Relaxed surfaces of ScPb3 (Pm-3m)

Miller indices refer to the conventional cell with roughly a = 4.7 Å. A slab's termination, or an adsorbate's site, needn't be the most stable one. Unless it was free, the lattice is the bulk crystal's, which may come from another functional.

A (111) slab (18 Pb and 6 Sc atoms), relaxed in r2SCAN:
24
Lattice="6.7627 0 0 3.3814 5.8567 0 0 0 28.7044" pbc="T T F"
Pb 5.142 2.969 7.321
Pb 8.384 2.969 7.321
Pb 6.763 5.776 7.321
Sc 0 0 7.87
Pb 1.732 1 10.135
Pb 5.03 1 10.135
Pb 3.381 3.856 10.135
Sc 6.763 3.904 10.245
Sc 3.381 1.952 12.624
Pb 6.763 1.949 12.981
Pb 5.07 4.882 12.981
Pb 8.456 4.882 12.981
Pb 3.381 0.003 15.723
Pb 1.693 2.927 15.723
Pb 5.07 2.927 15.723
Sc 0 0 16.08
Sc 6.763 3.904 18.459
Pb 1.649 0.952 18.569
Pb 5.114 0.952 18.569
Pb 3.381 3.953 18.569
Sc 3.381 1.952 20.834
Pb 6.763 2.033 21.383
Pb 5.142 4.84 21.383
Pb 8.384 4.84 21.383

A (221) slab (21 Pb and 7 Sc atoms), relaxed in r2SCAN:
28
Lattice="6.7627 0 0 3.3814 10.1441 0 0 0 26.0579" pbc="T T F"
Pb 3.5 1.499 8.059
Pb 3.504 8.996 8.339
Sc 6.886 8.722 8.782
Pb 5.082 6.218 9.054
Pb 8.69 6.218 9.054
Pb 6.885 3.33 9.63
Sc 3.502 3.649 10.177
Pb 1.746 0.637 10.574
Pb 5.261 0.639 10.573
Pb 6.886 7.851 11.554
Sc 3.502 7.922 11.653
Pb 1.736 5.033 12.215
Pb 5.271 5.034 12.215
Pb 3.503 2.254 13.029
Sc 6.883 2.254 13.029
Pb 5.117 9.619 13.843
Pb 8.652 9.619 13.843
Sc 6.884 6.73 14.404
Pb 3.504 6.802 14.504
Pb 1.746 3.871 15.484
Pb 5.261 3.87 15.485
Sc 3.502 0.859 15.881
Pb 6.885 1.179 16.427
Pb 5.309 8.434 17.004
Pb 8.463 8.434 17.004
Sc 3.505 5.931 17.276
Pb 6.886 5.656 17.719
Pb 3.5 3.009 17.999

A (110) slab (30 Pb and 10 Sc atoms), relaxed in r2SCAN with the first 20 atoms held:
40
Lattice="6.7627 0 0 0 9.5639 0 0 0 31.8068" pbc="T T F"
Pb 1.691 2.391 12.522
Pb 5.072 2.391 12.522
Pb 1.691 7.173 12.522
Pb 5.072 7.173 12.522
Sc 0 0 14.213
Pb 3.381 0 14.213
Sc 0 4.782 14.213
Pb 3.381 4.782 14.213
Pb 1.691 2.391 15.903
Pb 5.072 2.391 15.903
Pb 1.691 7.173 15.903
Pb 5.072 7.173 15.903
Pb 0 0 17.594
Sc 3.381 0 17.594
Pb 0 4.782 17.594
Sc 3.381 4.782 17.594
Pb 1.691 2.391 19.285
Pb 5.072 2.391 19.285
Pb 1.691 7.173 19.285
Pb 5.072 7.173 19.285
Pb 3.381 0 7.631
Sc 0 0 8.26
Pb 1.801 2.44 9.107
Pb 4.962 2.44 9.107
Pb 1.801 7.124 9.107
Pb 4.962 7.124 9.107
Pb 0 4.782 10.832
Sc 3.381 4.782 10.813
Pb 0 0 11.092
Sc 3.381 0 11.058
Sc 0 4.782 20.749
Pb 3.381 4.782 20.715
Sc 0 0 20.994
Pb 3.381 0 20.975
Pb 1.581 2.342 22.7
Pb 5.182 2.342 22.7
Pb 1.581 7.222 22.7
Pb 5.182 7.222 22.7
Sc 3.381 4.782 23.547
Pb 0 4.782 24.176

A (331) slab (30 Pb and 10 Sc atoms), relaxed in r2SCAN:
40
Lattice="6.7627 0 0 3.3814 14.739 0 0 0 24.7735" pbc="T T F"
Pb 4.916 1.938 7.546
Pb 1.825 1.958 7.539
Pb 3.379 9.412 7.495
Sc 6.766 9.244 8.217
Pb 3.385 14.01 8.383
Pb 1.811 6.752 8.518
Pb 4.956 6.757 8.505
Sc 6.754 14.035 9.191
Pb 6.748 3.909 9.437
Pb 5.009 11.393 9.605
Pb 8.518 11.404 9.596
Sc 3.374 4.147 9.725
Pb 1.614 1.237 10.71
Pb 5.158 1.216 10.716
Sc 3.393 8.819 10.922
Pb 6.78 8.527 10.98
Pb 1.645 5.751 11.778
Pb 5.089 5.779 11.763
Sc 3.387 13.252 11.897
Pb 6.754 13.158 12.039
Pb 3.39 3.133 12.735
Sc 6.757 3.039 12.876
Pb 5.055 10.512 13.011
Pb 8.499 10.539 12.995
Pb 3.364 7.763 13.794
Sc 6.751 7.471 13.851
Pb 1.605 0.335 14.057
Pb 5.149 0.314 14.064
Sc 6.77 12.144 15.048
Pb 1.626 4.886 15.177
Pb 5.135 4.897 15.168
Pb 3.396 12.381 15.336
Sc 3.39 2.255 15.582
Pb 5.188 9.533 16.268
Pb 8.334 9.538 16.255
Pb 6.76 2.28 16.391
Sc 3.378 7.047 16.556
Pb 8.319 14.332 17.235
Pb 5.228 14.353 17.227
Pb 6.765 6.879 17.278
